Relaxed structures: Ba3Au4

Films of Ba3Au4 were cut with (010) or (100) faces. Each has the bulk's composition, and bare surfaces. The in-plane lattice was held at the bulk's, and all atoms relaxed.

Ba3Au4 (Immm), relaxed in PBEsol:
{"group": "Immm", "cell": {"a": 4.355, "b": 4.667, "c": 20.815}, "sites": [["Au", "4i", 0, 0, 0.4339], ["Au", "4j", 0, 0.5, 0.3535], ["Ba", "2a", 0, 0, 0], ["Ba", "4j", 0, 0.5, 0.1832]]}

The (010) surface of Ba3Au4 (Immm), 11.7 Å film, relaxed in r2SCAN:
35
Lattice="21.2386 0 0 0 4.4274 0 0 0 22.334" pbc="T T F"
Ba 3.786 0 6.379
Ba 17.453 0 6.379
Au 7.574 0 6.504
Au 13.665 0 6.504
Au 1.373 2.214 6.6
Au 19.865 2.214 6.6
Ba 10.619 2.214 6.721
Ba 0 0 8.82
Au 3.251 2.214 8.765
Ba 6.745 2.214 8.758
Ba 14.494 2.214 8.758
Au 17.988 2.214 8.765
Au 9.22 0 8.873
Au 12.018 0 8.873
Ba 3.907 0 11.167
Au 7.417 0 11.167
Au 13.822 0 11.167
Ba 17.331 0 11.167
Au 1.418 2.214 11.167
Ba 10.619 2.214 11.167
Au 19.821 2.214 11.167
Ba 0 0 13.514
Au 9.22 0 13.461
Au 12.018 0 13.461
Au 3.251 2.214 13.569
Ba 6.745 2.214 13.576
Ba 14.494 2.214 13.576
Au 17.988 2.214 13.569
Ba 10.619 2.214 15.613
Au 1.373 2.214 15.734
Au 19.865 2.214 15.734
Au 7.574 0 15.83
Au 13.665 0 15.83
Ba 3.786 0 15.955
Ba 17.453 0 15.955

The (010) surface of Ba3Au4 (Immm), 11.7 Å film, relaxed in PBEsol:
35
Lattice="20.8155 0 0 0 4.355 0 0 0 22.334" pbc="T T F"
Ba 3.733 0 6.449
Ba 17.083 0 6.449
Au 7.409 0 6.576
Au 13.406 0 6.576
Au 1.352 2.178 6.648
Au 19.463 2.178 6.648
Ba 10.408 2.178 6.779
Ba 0 0 8.847
Au 3.155 2.178 8.813
Ba 6.59 2.178 8.793
Ba 14.225 2.178 8.793
Au 17.661 2.178 8.813
Au 9.028 0 8.895
Au 11.788 0 8.895
Ba 3.855 0 11.167
Au 7.298 0 11.167
Au 13.518 0 11.167
Ba 16.961 0 11.167
Au 1.396 2.178 11.167
Ba 10.408 2.178 11.167
Au 19.419 2.178 11.167
Au 9.028 0 13.439
Au 11.788 0 13.439
Ba 0 0 13.487
Au 3.155 2.178 13.521
Ba 6.59 2.178 13.541
Ba 14.225 2.178 13.541
Au 17.661 2.178 13.521
Ba 10.408 2.178 15.555
Au 1.352 2.178 15.686
Au 19.463 2.178 15.686
Au 7.409 0 15.758
Au 13.406 0 15.758
Ba 3.733 0 15.885
Ba 17.083 0 15.885

The (100) surface of Ba3Au4 (Immm), 10.9 Å film, relaxed in r2SCAN:
35
Lattice="21.2386 0 0 0 4.7361 0 0 0 21.7101" pbc="T T F"
Ba 6.455 0 6.371
Ba 14.784 0 6.371
Au 3.055 0 6.635
Au 18.184 0 6.635
Au 1.392 2.368 6.58
Au 19.847 2.368 6.58
Ba 10.619 2.368 6.772
Au 7.39 2.368 8.425
Au 13.849 2.368 8.425
Ba 0 0 8.511
Au 9.151 0 8.516
Au 12.088 0 8.516
Ba 3.848 2.368 8.679
Ba 17.391 2.368 8.679
Au 3.14 0 10.855
Ba 6.795 0 10.855
Ba 14.444 0 10.855
Au 18.099 0 10.855
Au 1.376 2.368 10.855
Ba 10.619 2.368 10.855
Au 19.862 2.368 10.855
Ba 3.848 2.368 13.031
Ba 17.391 2.368 13.031
Ba 0 0 13.199
Au 9.151 0 13.194
Au 12.088 0 13.194
Au 7.39 2.368 13.285
Au 13.849 2.368 13.285
Ba 10.619 2.368 14.938
Au 3.055 0 15.075
Au 18.184 0 15.075
Au 1.392 2.368 15.13
Au 19.847 2.368 15.13
Ba 6.455 0 15.339
Ba 14.784 0 15.339

The (100) surface of Ba3Au4 (Immm), 10.9 Å film, relaxed in PBEsol:
35
Lattice="20.8155 0 0 0 4.6669 0 0 0 21.7101" pbc="T T F"
Ba 6.306 0 6.451
Ba 14.509 0 6.451
Au 1.365 2.333 6.639
Au 19.451 2.333 6.639
Au 2.935 0 6.705
Au 17.88 0 6.705
Ba 10.408 2.333 6.81
Au 8.971 0 8.533
Au 11.844 0 8.533
Au 7.26 2.333 8.457
Au 13.555 2.333 8.457
Ba 0 0 8.586
Ba 3.796 2.333 8.725
Ba 17.019 2.333 8.725
Au 3.041 0 10.855
Ba 6.662 0 10.855
Ba 14.154 0 10.855
Au 17.774 0 10.855
Au 1.361 2.333 10.855
Ba 10.408 2.333 10.855
Au 19.455 2.333 10.855
Ba 3.796 2.333 12.985
Ba 17.019 2.333 12.985
Ba 0 0 13.124
Au 8.971 0 13.177
Au 11.844 0 13.177
Au 7.26 2.333 13.253
Au 13.555 2.333 13.253
Ba 10.408 2.333 14.9
Au 2.935 0 15.005
Au 17.88 0 15.005
Au 1.365 2.333 15.071
Au 19.451 2.333 15.071
Ba 6.306 0 15.259
Ba 14.509 0 15.259
